Relaxed structures from a DFT study of an adlayer of CH3C on Sc/Si-terminated ScSi(010) (axes c < a < b)

They can include metastable forms and reference structures, such as a clean host or a free molecule. Learned potentials proposed many of the starting structures, and made any amorphous part.

A slab (C16H24Sc32Si32), relaxed in rev-vdW-DF2 with the first 32 atoms held:
104
Lattice="10.8048 0 0 -0.896 10.7675 0 0 0 25" pbc="T T F"
Sc 0.619 0.673 6
Sc 6.022 0.673 6
Sc 3.096 3.365 6
Sc 8.499 3.365 6
Sc 0.171 6.057 6
Sc 5.574 6.057 6
Sc 2.648 8.749 6
Sc 8.051 8.749 6
Si 3.321 0.673 6.562
Si 8.723 0.673 6.562
Si 0.395 3.365 6.562
Si 5.798 3.365 6.562
Si 2.873 6.057 6.562
Si 8.275 6.057 6.562
Si -0.053 8.749 6.562
Si 5.35 8.749 6.562
Si 4.559 2.019 8.182
Si 9.961 2.019 8.182
Si 1.634 4.711 8.182
Si 7.036 4.711 8.182
Si 4.111 7.403 8.182
Si 9.514 7.403 8.182
Si 1.186 10.095 8.182
Si 6.588 10.095 8.182
Sc 1.858 2.019 8.744
Sc 7.26 2.019 8.744
Sc 4.335 4.711 8.744
Sc 9.738 4.711 8.744
Sc 1.41 7.403 8.744
Sc 6.812 7.403 8.744
Sc 3.887 10.095 8.744
Sc 9.289 10.095 8.744
Sc 9.956 2.077 10.972
Sc 1.674 4.73 11.033
Sc 7.099 4.721 10.971
Sc 4.099 7.389 11.005
Sc 9.513 7.444 11.033
Sc 1.158 10.085 10.992
Sc 4.559 1.988 11.07
Sc 6.522 10.117 11.072
Si 7.251 2.024 11.428
Si 4.376 4.688 11.368
Si 9.793 4.762 11.406
Si 1.41 7.405 11.421
Si 3.845 10.077 11.447
Si 9.24 10.136 11.367
Si 1.881 2.048 11.452
Si 6.836 7.442 11.452
Si 0.413 0.594 13.079
Si 5.561 5.825 13.079
Si 8.807 3.649 13.258
Si 0.222 6.072 13.312
Si 2.629 8.707 13.304
Si 3.398 3.412 13.408
Si 8.101 9.021 13.389
Si 5.775 0.364 13.495
Sc 2.953 6.036 13.642
Sc -0.062 8.767 13.603
Sc 3.099 0.708 13.692
Sc 8.529 0.936 13.695
Sc 6.139 3.155 13.709
Sc 0.674 3.309 13.69
Sc 8.258 6.285 13.689
Sc 5.454 8.511 13.698
C 4.577 4.687 14.342
C 9.259 10.292 14.344
C 9.905 4.846 14.385
C 1.415 7.367 14.447
C 3.711 9.884 14.429
C 2.413 2.442 14.735
C 7.32 7.89 14.725
C 6.738 1.341 14.778
H -0.01 8.569 15.737
C 10.012 0.016 15.774
H 0.658 3.29 15.839
C 9.396 5.03 15.812
C 4.332 5.186 15.754
C 0.841 7.807 15.781
H 9.238 0.832 15.915
H 6.185 3.192 15.879
H 8.579 5.805 15.927
H 3.445 5.891 15.866
H 5.48 8.405 15.87
C 3.458 10.03 15.928
C 6.238 2.059 16.006
C 1.734 2.932 15.986
C 6.612 8.32 15.979
H 5.189 5.764 16.139
H 0.148 0.452 16.152
H 8.959 4.093 16.201
H 2.564 10.656 16.189
H 0.393 6.972 16.337
H 5.227 1.802 16.37
H 1.575 8.286 16.442
H 3.298 9.057 16.421
H 6.889 9.311 16.381
H 4.316 10.501 16.429
H 2.205 3.788 16.499
H 4.125 4.373 16.468
H 10.172 5.349 16.527
H 8.811 9.988 16.472
H 1.615 2.127 16.732
H 6.945 1.961 16.85
H 6.711 7.578 16.792

A slab (C18H27Sc32Si32), relaxed in rev-vdW-DF2 with the first 32 atoms held:
109
Lattice="10.8048 0 0 -0.896 10.7675 0 0 0 25" pbc="T T F"
Sc 0.619 0.673 6
Sc 6.022 0.673 6
Sc 3.096 3.365 6
Sc 8.499 3.365 6
Sc 0.171 6.057 6
Sc 5.574 6.057 6
Sc 2.648 8.749 6
Sc 8.051 8.749 6
Si 3.321 0.673 6.562
Si 8.723 0.673 6.562
Si 0.395 3.365 6.562
Si 5.798 3.365 6.562
Si 2.873 6.057 6.562
Si 8.275 6.057 6.562
Si -0.053 8.749 6.562
Si 5.35 8.749 6.562
Si 4.559 2.019 8.182
Si 9.961 2.019 8.182
Si 1.634 4.711 8.182
Si 7.036 4.711 8.182
Si 4.111 7.403 8.182
Si 9.514 7.403 8.182
Si 1.186 10.095 8.182
Si 6.588 10.095 8.182
Sc 1.858 2.019 8.744
Sc 7.26 2.019 8.744
Sc 4.335 4.711 8.744
Sc 9.738 4.711 8.744
Sc 1.41 7.403 8.744
Sc 6.812 7.403 8.744
Sc 3.887 10.095 8.744
Sc 9.289 10.095 8.744
Sc 4.526 2.02 10.907
Sc 9.944 1.966 10.989
Sc 1.712 4.671 10.978
Sc 7.088 4.785 10.989
Sc 4.133 7.411 11.034
Sc 9.538 7.381 11.042
Sc 1.091 10.045 11.022
Sc 6.481 10.121 10.985
Si 1.448 7.353 11.387
Si 6.817 7.457 11.381
Si 3.782 10.119 11.427
Si 9.194 10.056 11.38
Si 1.833 1.966 11.507
Si 7.202 2.075 11.458
Si 4.417 4.698 11.473
Si 9.837 4.692 11.465
Si 8.54 3.349 12.99
Si 3.192 3.277 13.069
Si 0.442 6.123 13.292
Si 5.868 6.214 13.317
Si 2.571 8.664 13.273
Si 7.985 8.719 13.261
Si 0.14 0.525 13.363
Si 5.485 0.546 13.38
Sc -0.146 8.697 13.609
Sc 5.293 8.784 13.638
Sc 8.297 0.772 13.662
Sc 0.431 3.296 13.745
Sc 3.156 5.971 13.691
Sc 8.574 5.997 13.718
Sc 2.791 0.535 13.82
Sc 5.994 3.556 13.762
C 4.39 2.053 13.942
C 1.509 7.424 14.375
C 6.971 7.467 14.387
C 8.933 10.014 14.38
C 3.575 9.9 14.452
C 7.901 2.725 14.638
C 10.337 5.139 14.648
C 1.05 1.48 14.738
C 4.95 5.218 14.658
C 4.533 2.3 15.462
C 0.972 7.895 15.717
H 0.071 8.605 15.681
H 5.132 8.868 15.743
C 8.352 10.401 15.733
H 7.261 10.731 15.704
H 5.4 2.948 15.764
H 0.693 3.603 15.809
H 3.247 6.106 15.822
H 8.456 6.505 15.8
C 7.447 7.037 15.77
C 4.156 9.466 15.788
H 2.53 0.294 15.942
H 3.644 2.811 15.866
C 0.288 4.673 15.865
C 4.315 5.707 15.927
C 1.526 0.839 16.013
H 4.691 1.366 16.021
C 8.233 3.026 16.089
H 1.193 5.264 16.102
H 9.774 0.482 16.197
H 6.761 6.321 16.245
H 8.264 4.102 16.34
H 1.694 8.483 16.302
H 0.871 0.051 16.426
H 9.2 2.602 16.424
H 4.828 6.555 16.416
H 0.591 7.085 16.354
H 3.499 8.794 16.36
H 4.432 10.307 16.446
H 7.604 7.871 16.471
H 8.325 9.583 16.469
H 7.464 2.578 16.746
H 4.207 4.904 16.68
H 1.706 1.581 16.812
H -0.339 4.628 16.773

A slab (C18H27Sc32Si32), relaxed in rev-vdW-DF2 with the first 32 atoms held:
109
Lattice="10.8048 0 0 -0.896 10.7675 0 0 0 25" pbc="T T F"
Sc 0.619 0.673 6
Sc 6.022 0.673 6
Sc 3.096 3.365 6
Sc 8.499 3.365 6
Sc 0.171 6.057 6
Sc 5.574 6.057 6
Sc 2.648 8.749 6
Sc 8.051 8.749 6
Si 3.321 0.673 6.562
Si 8.723 0.673 6.562
Si 0.395 3.365 6.562
Si 5.798 3.365 6.562
Si 2.873 6.057 6.562
Si 8.275 6.057 6.562
Si -0.053 8.749 6.562
Si 5.35 8.749 6.562
Si 4.559 2.019 8.182
Si 9.961 2.019 8.182
Si 1.634 4.711 8.182
Si 7.036 4.711 8.182
Si 4.111 7.403 8.182
Si 9.514 7.403 8.182
Si 1.186 10.095 8.182
Si 6.588 10.095 8.182
Sc 1.858 2.019 8.744
Sc 7.26 2.019 8.744
Sc 4.335 4.711 8.744
Sc 9.738 4.711 8.744
Sc 1.41 7.403 8.744
Sc 6.812 7.403 8.744
Sc 3.887 10.095 8.744
Sc 9.289 10.095 8.744
Sc 4.445 2.131 10.946
Sc 6.61 10.046 10.941
Sc 9.985 1.903 10.956
Sc 1.805 4.616 11.008
Sc 7.049 4.786 10.981
Sc 4.175 7.446 10.975
Sc 9.495 7.397 10.968
Sc 1.081 10.148 10.995
Si 9.846 4.694 11.349
Si 1.419 7.376 11.402
Si 6.835 7.431 11.393
Si 9.229 10.03 11.4
Si 7.172 1.976 11.496
Si 4.425 4.784 11.454
Si 3.906 10.197 11.482
Si 1.819 1.992 11.571
Si 8.583 3.371 12.764
Si 0.333 5.893 12.921
Si 2.562 8.83 12.857
Si 5.759 0.902 13.235
Si 0.315 0.389 13.348
Si 5.744 6.201 13.292
Si 8.008 8.687 13.262
Si 3.453 3.705 13.383
Sc 8.55 5.976 13.702
Sc -0.064 8.428 13.72
Sc 0.306 3.173 13.763
Sc 2.936 6.358 13.8
Sc 5.158 8.871 13.79
Sc 2.971 0.512 13.856
Sc 8.487 0.825 13.868
C 4.465 2.168 13.943
Sc 6.233 3.555 13.925
C 6.89 7.45 14.339
C 9.112 9.884 14.375
C 4.628 5.043 14.46
C 6.57 0.055 14.633
C 8.596 3.09 14.573
C -0.196 6.258 14.644
C 2.909 8.493 14.624
C 1.25 1.411 14.688
C 4.445 2.115 15.489
C 8.139 3.961 15.723
H 7.025 4.228 15.802
H 8.633 4.964 15.822
C 6.625 7.678 15.824
H 10.054 8.481 15.85
C 9.606 9.516 15.777
H 4.528 1.084 15.889
H 3.539 2.58 15.904
H 0.224 2.999 15.901
C 4.152 5.415 15.863
H 3.39 6.255 15.915
C 2.561 9.185 15.94
H 1.89 10.088 15.888
C 7.12 0.385 16
H 8.172 0.815 16
C 0.721 1.976 15.981
H 5.302 2.65 15.979
H 1.244 5.154 15.958
C 0.427 5.904 15.996
H 5.622 8.137 16.049
H -0.424 10.213 16.132
H 7.365 8.347 16.278
H 3.673 4.573 16.386
H 6.633 6.747 16.418
H -0.077 1.387 16.469
H 4.951 5.796 16.515
H 0.859 6.783 16.515
H 3.463 9.531 16.481
H 6.565 1.139 16.583
H 2.019 8.527 16.647
H 8.822 9.485 16.552
H 6.316 10.255 16.634
H 1.524 2.141 16.724
H 8.321 3.482 16.704
H -0.318 5.49 16.703

A slab (C18H27Sc32Si32), relaxed in rev-vdW-DF2 with the first 32 atoms held:
109
Lattice="10.8048 0 0 -0.896 10.7675 0 0 0 25" pbc="T T F"
Sc 0.619 0.673 6
Sc 6.022 0.673 6
Sc 3.096 3.365 6
Sc 8.499 3.365 6
Sc 0.171 6.057 6
Sc 5.574 6.057 6
Sc 2.648 8.749 6
Sc 8.051 8.749 6
Si 3.321 0.673 6.562
Si 8.723 0.673 6.562
Si 0.395 3.365 6.562
Si 5.798 3.365 6.562
Si 2.873 6.057 6.562
Si 8.275 6.057 6.562
Si -0.053 8.749 6.562
Si 5.35 8.749 6.562
Si 4.559 2.019 8.182
Si 9.961 2.019 8.182
Si 1.634 4.711 8.182
Si 7.036 4.711 8.182
Si 4.111 7.403 8.182
Si 9.514 7.403 8.182
Si 1.186 10.095 8.182
Si 6.588 10.095 8.182
Sc 1.858 2.019 8.744
Sc 7.26 2.019 8.744
Sc 4.335 4.711 8.744
Sc 9.738 4.711 8.744
Sc 1.41 7.403 8.744
Sc 6.812 7.403 8.744
Sc 3.887 10.095 8.744
Sc 9.289 10.095 8.744
Sc 9.904 1.966 10.938
Sc 4.424 2.119 10.859
Sc 1.732 4.582 10.853
Sc 9.501 7.454 10.914
Sc 1.14 10.029 10.947
Sc 6.641 10.077 10.928
Sc 7 4.795 10.988
Sc 4.215 7.425 10.977
Si 6.865 7.457 11.39
Si 9.284 10.078 11.36
Si 1.791 1.942 11.548
Si 7.09 1.96 11.497
Si 9.858 4.763 11.485
Si 1.405 7.243 11.513
Si 3.914 10.238 11.518
Si 4.354 4.769 11.579
Si 8.425 3.401 12.787
Si 2.72 8.685 12.865
Si 3.071 3.35 13.152
Si 8.092 8.807 13.244
Si 0.36 0.379 13.269
Si 5.655 0.995 13.331
Si 0.556 5.692 13.277
Si 5.897 6.378 13.38
Sc 3.005 0.338 13.716
Sc 0.052 3.012 13.716
Sc 8.562 6.029 13.663
Sc 5.366 9.044 13.682
Sc 8.5 0.817 13.811
Sc 3.22 6.196 13.801
Sc 0.121 8.5 13.837
Sc 6.027 3.69 13.949
C 4.274 2.215 14.086
C 1.815 4.419 14.133
C 7.038 7.61 14.343
C 9.176 9.954 14.356
C 8.691 3.052 14.574
C -0.393 6.482 14.637
C 2.236 9.007 14.607
C 6.542 0.174 14.71
C 4.981 5.38 14.74
C 1.387 3.935 15.54
C 4.388 2.42 15.607
H 1.381 2.814 15.637
C 8.246 3.81 15.818
H 0.368 4.296 15.8
C 9.024 10.399 15.808
H 7.156 4.098 15.907
H 3.339 6.36 15.923
C 7.265 7.489 15.856
C 2.952 9.091 15.943
H 9.261 0.533 15.957
H 5.405 2.729 15.966
H 3.705 3.197 15.964
H 8.784 4.773 15.983
C 4.386 5.907 16.016
C 0.111 6.935 15.985
H 0.324 8.044 16.042
H 4.023 8.784 15.96
H 8.308 7.709 16.13
C 6.618 0.336 16.227
H 4.193 1.505 16.194
H 7.046 6.471 16.226
H -0.811 10.732 16.226
H 1.064 6.484 16.32
H 2.028 4.272 16.37
H 2.958 10.125 16.351
H 4.945 6.717 16.513
H 6.64 8.171 16.47
H 8.611 9.634 16.479
H 7.106 1.271 16.565
H 5.646 0.299 16.747
H 8.424 3.219 16.736
H 2.462 8.482 16.728
H 6.314 10.282 16.669
H 4.236 5.108 16.766
H 10.17 6.769 16.785

A slab (C18H27Sc32Si32), relaxed in rev-vdW-DF2 with the first 32 atoms held:
109
Lattice="10.8048 0 0 -0.896 10.7675 0 0 0 25" pbc="T T F"
Sc 0.619 0.673 6
Sc 6.022 0.673 6
Sc 3.096 3.365 6
Sc 8.499 3.365 6
Sc 0.171 6.057 6
Sc 5.574 6.057 6
Sc 2.648 8.749 6
Sc 8.051 8.749 6
Si 3.321 0.673 6.562
Si 8.723 0.673 6.562
Si 0.395 3.365 6.562
Si 5.798 3.365 6.562
Si 2.873 6.057 6.562
Si 8.275 6.057 6.562
Si -0.053 8.749 6.562
Si 5.35 8.749 6.562
Si 4.559 2.019 8.182
Si 9.961 2.019 8.182
Si 1.634 4.711 8.182
Si 7.036 4.711 8.182
Si 4.111 7.403 8.182
Si 9.514 7.403 8.182
Si 1.186 10.095 8.182
Si 6.588 10.095 8.182
Sc 1.858 2.019 8.744
Sc 7.26 2.019 8.744
Sc 4.335 4.711 8.744
Sc 9.738 4.711 8.744
Sc 1.41 7.403 8.744
Sc 6.812 7.403 8.744
Sc 3.887 10.095 8.744
Sc 9.289 10.095 8.744
Sc 4.45 2.138 10.941
Sc 6.615 10.039 10.933
Sc 9.994 1.898 10.969
Sc 1.802 4.626 10.976
Sc 7.067 4.761 10.98
Sc 9.5 7.379 10.953
Sc 4.19 7.453 10.974
Sc 1.083 10.147 10.98
Si 9.806 4.67 11.385
Si 1.431 7.375 11.384
Si 6.846 7.418 11.373
Si 9.235 10.03 11.394
Si 1.837 1.993 11.542
Si 7.175 2.006 11.539
Si 4.43 4.784 11.484
Si 3.918 10.234 11.489
Si 2.576 8.845 12.82
Si 8.676 3.296 12.919
Si 0.333 5.904 12.889
Si 8.012 8.657 13.248
Si 0.381 0.381 13.324
Si 5.733 0.958 13.287
Si 5.733 6.281 13.278
Si 3.461 3.74 13.451
Sc 8.517 0.635 13.672
Sc 0.545 3.213 13.693
Sc -0.039 8.455 13.699
Sc 8.572 5.952 13.795
Sc 2.868 6.411 13.802
Sc 5.159 8.953 13.831
Sc 3.009 0.483 13.902
Sc 6.205 3.68 13.859
C 4.46 2.195 14.041
C 9.133 9.885 14.344
C 6.891 7.454 14.365
C 4.604 5.151 14.461
C 6.672 0.155 14.627
C 8.336 3.86 14.634
C 0.068 6.432 14.626
C 2.985 8.653 14.597
C 1.258 1.419 14.676
C 4.276 2.004 15.563
H 0.169 3.033 15.796
C 7.299 7.066 15.788
H -0.68 8.556 15.845
C 9.534 9.516 15.769
H 1.643 10.01 15.834
H 3.783 1.04 15.881
C 0.668 2.014 15.924
C 4.156 5.569 15.858
H 3.173 6.138 15.909
H 8.373 6.734 15.889
C 2.284 9.084 15.882
H 3.636 2.785 15.997
C 8.13 3.163 15.962
C 0.256 5.794 16
H 5.241 9.25 15.996
C 5.572 10.335 15.997
H 5.231 1.982 16.114
H 8.58 2.153 16.076
H 1.118 5.101 16.087
H 7.047 2.999 16.204
H 6.708 6.229 16.187
H -0.639 10.285 16.236
H 10.178 5.215 16.336
H 1.587 8.325 16.287
H 10.656 1.434 16.393
H 4.849 6.264 16.354
H 8.678 9.33 16.436
H 3.98 4.72 16.54
H 7.235 7.892 16.517
H 5.706 0.052 16.631
H 6.515 10.315 16.576
H 1.429 2.203 16.704
H 3.008 9.293 16.692
H 8.507 3.767 16.811
H 0.421 6.565 16.778

A slab (C20H30Sc32Si32), relaxed in rev-vdW-DF2 with the first 32 atoms held:
114
Lattice="10.8048 0 0 -0.896 10.7675 0 0 0 25" pbc="T T F"
Sc 0.619 0.673 6
Sc 6.022 0.673 6
Sc 3.096 3.365 6
Sc 8.499 3.365 6
Sc 0.171 6.057 6
Sc 5.574 6.057 6
Sc 2.648 8.749 6
Sc 8.051 8.749 6
Si 3.321 0.673 6.562
Si 8.723 0.673 6.562
Si 0.395 3.365 6.562
Si 5.798 3.365 6.562
Si 2.873 6.057 6.562
Si 8.275 6.057 6.562
Si -0.053 8.749 6.562
Si 5.35 8.749 6.562
Si 4.559 2.019 8.182
Si 9.961 2.019 8.182
Si 1.634 4.711 8.182
Si 7.036 4.711 8.182
Si 4.111 7.403 8.182
Si 9.514 7.403 8.182
Si 1.186 10.095 8.182
Si 6.588 10.095 8.182
Sc 1.858 2.019 8.744
Sc 7.26 2.019 8.744
Sc 4.335 4.711 8.744
Sc 9.738 4.711 8.744
Sc 1.41 7.403 8.744
Sc 6.812 7.403 8.744
Sc 3.887 10.095 8.744
Sc 9.289 10.095 8.744
Sc 4.425 2.141 10.871
Sc 1.734 4.59 10.874
Sc 9.486 7.433 10.907
Sc 6.634 10.055 10.907
Sc 9.962 1.957 11.006
Sc 7.043 4.776 10.976
Sc 4.206 7.42 10.967
Sc 1.127 10.068 10.959
Si 6.858 7.429 11.361
Si 9.272 10.056 11.358
Si 7.104 1.972 11.493
Si 9.839 4.75 11.491
Si 1.395 7.269 11.468
Si 3.932 10.256 11.48
Si 1.81 1.941 11.582
Si 4.378 4.779 11.591
Si 8.482 3.343 12.843
Si 2.687 8.747 12.774
Si 3.086 3.34 13.181
Si 0.514 5.751 13.216
Si 8.053 8.769 13.173
Si 0.334 0.379 13.326
Si 5.62 1.04 13.27
Si 5.854 6.413 13.356
Sc 8.466 0.689 13.649
Sc 8.509 5.933 13.779
Sc 3.148 6.329 13.814
Sc 0.124 8.518 13.796
Sc 5.283 9.055 13.767
Sc 2.958 0.38 13.872
Sc 6.026 3.768 13.875
Sc 0.067 3.063 13.958
C 1.818 4.499 14.001
C 4.325 2.238 14.116
C 7.011 7.631 14.329
C 9.119 9.904 14.315
C 6.576 0.267 14.612
C 8.287 3.753 14.618
C -0.36 6.536 14.603
C 2.401 8.921 14.574
C 1.188 1.399 14.706
C 4.894 5.485 14.717
C 1.688 4.393 15.535
C 4.627 2.484 15.605
C 7.502 7.329 15.74
H 5.678 2.83 15.83
C 2.998 8.226 15.783
C 8.71 10.254 15.753
H 9.628 0.584 15.943
C 8.804 3.202 15.938
H 2.128 3.469 15.92
H 0.629 4.433 15.882
H 7.851 6.267 15.893
H 2.738 7.142 15.925
H 4.108 8.225 15.876
H 2.686 0.305 15.986
C 1.7 0.88 16.024
H 9.852 2.773 15.967
H 3.967 3.234 16.044
C -0.034 7.077 15.974
H 8.353 7.959 16.011
H 0.224 8.181 15.984
H 7.702 9.905 16.009
C 5.325 10.558 16.008
H 2.163 5.224 16.095
H 4.558 1.582 16.226
C 5.073 5.559 16.234
H 5.612 9.486 16.169
H 4.263 10.609 16.301
H 8.192 2.373 16.35
H 1.047 0.152 16.531
H 0.827 6.625 16.487
H 6.748 7.45 16.533
H 9.374 9.838 16.533
H 6.005 5.096 16.62
H 5.053 6.583 16.645
H 1.902 1.693 16.746
H 8.827 3.987 16.717
H 4.247 5.035 16.747
H 9.917 7.001 16.668
H 2.647 8.673 16.734
H 6.799 0.316 16.791

A slab (C20H30Sc32Si32), relaxed in rev-vdW-DF2 with the first 32 atoms held:
114
Lattice="10.8048 0 0 -0.896 10.7675 0 0 0 25" pbc="T T F"
Sc 0.619 0.673 6
Sc 6.022 0.673 6
Sc 3.096 3.365 6
Sc 8.499 3.365 6
Sc 0.171 6.057 6
Sc 5.574 6.057 6
Sc 2.648 8.749 6
Sc 8.051 8.749 6
Si 3.321 0.673 6.562
Si 8.723 0.673 6.562
Si 0.395 3.365 6.562
Si 5.798 3.365 6.562
Si 2.873 6.057 6.562
Si 8.275 6.057 6.562
Si -0.053 8.749 6.562
Si 5.35 8.749 6.562
Si 4.559 2.019 8.182
Si 9.961 2.019 8.182
Si 1.634 4.711 8.182
Si 7.036 4.711 8.182
Si 4.111 7.403 8.182
Si 9.514 7.403 8.182
Si 1.186 10.095 8.182
Si 6.588 10.095 8.182
Sc 1.858 2.019 8.744
Sc 7.26 2.019 8.744
Sc 4.335 4.711 8.744
Sc 9.738 4.711 8.744
Sc 1.41 7.403 8.744
Sc 6.812 7.403 8.744
Sc 3.887 10.095 8.744
Sc 9.289 10.095 8.744
Sc 4.434 2.146 10.889
Sc 1.746 4.578 10.872
Sc 9.487 7.431 10.902
Sc 6.635 10.073 10.912
Sc 9.931 1.939 10.974
Sc 7.01 4.782 10.989
Sc 4.201 7.42 10.954
Sc 1.125 10.057 10.954
Si 9.27 10.045 11.335
Si 6.847 7.444 11.364
Si 7.114 1.968 11.504
Si 9.873 4.747 11.486
Si 1.392 7.249 11.504
Si 3.92 10.257 11.502
Si 1.797 1.933 11.573
Si 4.354 4.778 11.596
Si 8.464 3.387 12.809
Si 2.7 8.719 12.799
Si 3.039 3.328 13.198
Si 8.058 8.762 13.181
Si 0.322 0.307 13.302
Si 5.655 0.996 13.316
Si 0.535 5.694 13.275
Si 5.847 6.353 13.323
Sc 8.521 6.022 13.645
Sc 5.331 9.007 13.655
Sc 8.467 0.811 13.846
Sc 0.097 2.974 13.847
Sc 3.174 6.289 13.82
Sc 0.106 8.449 13.811
Sc 2.986 0.324 13.854
Sc 6.066 3.699 13.934
C 4.323 2.226 14.07
C 1.813 4.465 14.124
C 6.995 7.585 14.3
C 9.121 9.874 14.321
C 1.217 1.306 14.632
C 8.607 3.02 14.605
C -0.428 6.462 14.63
C 2.272 8.767 14.573
C 6.494 0.125 14.694
C 4.939 5.379 14.697
C 4.523 2.494 15.573
C 1.479 4.184 15.606
C 8.188 3.804 15.841
H 0.403 3.908 15.805
C 7.252 7.388 15.801
C 8.721 10.209 15.755
H 9.402 0.534 15.92
H 5.57 2.764 15.877
H 3.896 3.312 15.934
H 7.131 4.208 15.879
H 3.366 6.418 15.926
C 2.979 9.095 15.872
H 2.072 3.369 16.026
H 8.813 4.703 16.039
C 4.391 5.914 15.991
C -0.018 7.023 15.972
H 0.023 8.153 15.996
H 4.038 8.765 15.977
C 1.445 0.905 16.091
H 7.074 6.343 16.115
H 8.283 7.64 16.086
H 7.825 9.67 16.067
H 3.03 10.189 16.095
C 6.549 0.286 16.211
H 4.33 1.617 16.206
H 1.605 5.058 16.26
H 0.648 10.584 16.27
H 0.977 6.742 16.354
H 2.364 1.363 16.503
H 4.991 6.694 16.488
H 6.602 7.998 16.463
H 9.491 9.999 16.515
H 7.162 1.14 16.56
H 5.571 0.398 16.703
H 4.219 5.116 16.738
H 2.451 8.662 16.745
H 6.093 10.158 16.684
H 0.641 1.248 16.77
H 8.254 3.185 16.756
H 10.047 6.788 16.761

A slab (C20H30Sc32Si32), relaxed in rev-vdW-DF2 with the first 32 atoms held:
114
Lattice="10.8048 0 0 -0.896 10.7675 0 0 0 25" pbc="T T F"
Sc 0.619 0.673 6
Sc 6.022 0.673 6
Sc 3.096 3.365 6
Sc 8.499 3.365 6
Sc 0.171 6.057 6
Sc 5.574 6.057 6
Sc 2.648 8.749 6
Sc 8.051 8.749 6
Si 3.321 0.673 6.562
Si 8.723 0.673 6.562
Si 0.395 3.365 6.562
Si 5.798 3.365 6.562
Si 2.873 6.057 6.562
Si 8.275 6.057 6.562
Si -0.053 8.749 6.562
Si 5.35 8.749 6.562
Si 4.559 2.019 8.182
Si 9.961 2.019 8.182
Si 1.634 4.711 8.182
Si 7.036 4.711 8.182
Si 4.111 7.403 8.182
Si 9.514 7.403 8.182
Si 1.186 10.095 8.182
Si 6.588 10.095 8.182
Sc 1.858 2.019 8.744
Sc 7.26 2.019 8.744
Sc 4.335 4.711 8.744
Sc 9.738 4.711 8.744
Sc 1.41 7.403 8.744
Sc 6.812 7.403 8.744
Sc 3.887 10.095 8.744
Sc 9.289 10.095 8.744
Sc 4.433 2.147 10.878
Sc 1.732 4.594 10.871
Sc 9.495 7.418 10.911
Sc 6.617 10.064 10.911
Sc 9.958 1.935 10.994
Sc 7.045 4.773 10.975
Sc 4.196 7.447 10.966
Sc 1.119 10.053 10.963
Si 6.854 7.443 11.337
Si 9.264 10.035 11.35
Si 7.096 1.967 11.497
Si 9.844 4.739 11.489
Si 1.407 7.275 11.503
Si 3.902 10.267 11.517
Si 1.811 1.942 11.577
Si 4.368 4.786 11.563
Si 8.502 3.307 12.829
Si 2.689 8.745 12.863
Si 3.09 3.342 13.182
Si 0.53 5.722 13.237
Si 8.047 8.741 13.174
Si 0.307 0.343 13.315
Si 5.626 1.01 13.342
Si 5.867 6.381 13.272
Sc 8.438 0.66 13.663
Sc 5.334 9.03 13.682
Sc 2.941 0.409 13.827
Sc 6.045 3.736 13.842
Sc 8.493 5.878 13.782
Sc 3.188 6.275 13.784
Sc 0.105 8.479 13.834
Sc 0.086 3.031 13.924
C 1.829 4.48 14.047
C 4.324 2.246 14.137
C 6.996 7.581 14.299
C 9.095 9.883 14.321
C 8.282 3.671 14.602
C 4.957 5.42 14.624
C -0.399 6.475 14.605
C 2.232 8.924 14.625
C 6.532 0.175 14.694
C 1.145 1.353 14.685
C 4.619 2.595 15.608
C 1.602 4.277 15.564
C 7.401 7.278 15.744
C 8.635 10.299 15.71
H 9.015 0.535 15.755
H 5.648 3.016 15.822
H 0.522 4.266 15.843
H 2.044 3.346 15.928
C 4.487 5.931 15.949
H 3.448 6.389 15.938
H 2.816 0.66 15.975
C 1.701 0.849 15.991
H 9.82 2.669 15.952
H 3.925 3.341 16.002
C 8.863 3.263 15.95
H 7.455 6.179 15.957
C -0.021 6.998 15.971
H 8.383 7.7 15.987
H 0.075 8.126 16.017
H 4.017 8.63 15.967
C 2.928 8.857 15.977
C 6.413 0.145 16.217
H 1.988 5.091 16.197
H 7.911 9.608 16.153
H 4.588 1.726 16.272
H 0.942 6.656 16.381
H 5.089 6.736 16.398
H 9.447 10.438 16.436
H 0.404 10.66 16.366
H 8.184 2.62 16.542
H 6.709 7.66 16.519
H 2.86 9.81 16.532
H 5.388 0.128 16.61
H 9.072 4.145 16.586
H 5.989 10.001 16.632
H 6.917 0.991 16.722
H 4.395 5.133 16.71
H 10.012 6.779 16.73
H 2.487 8.105 16.66
H 1.61 1.593 16.806
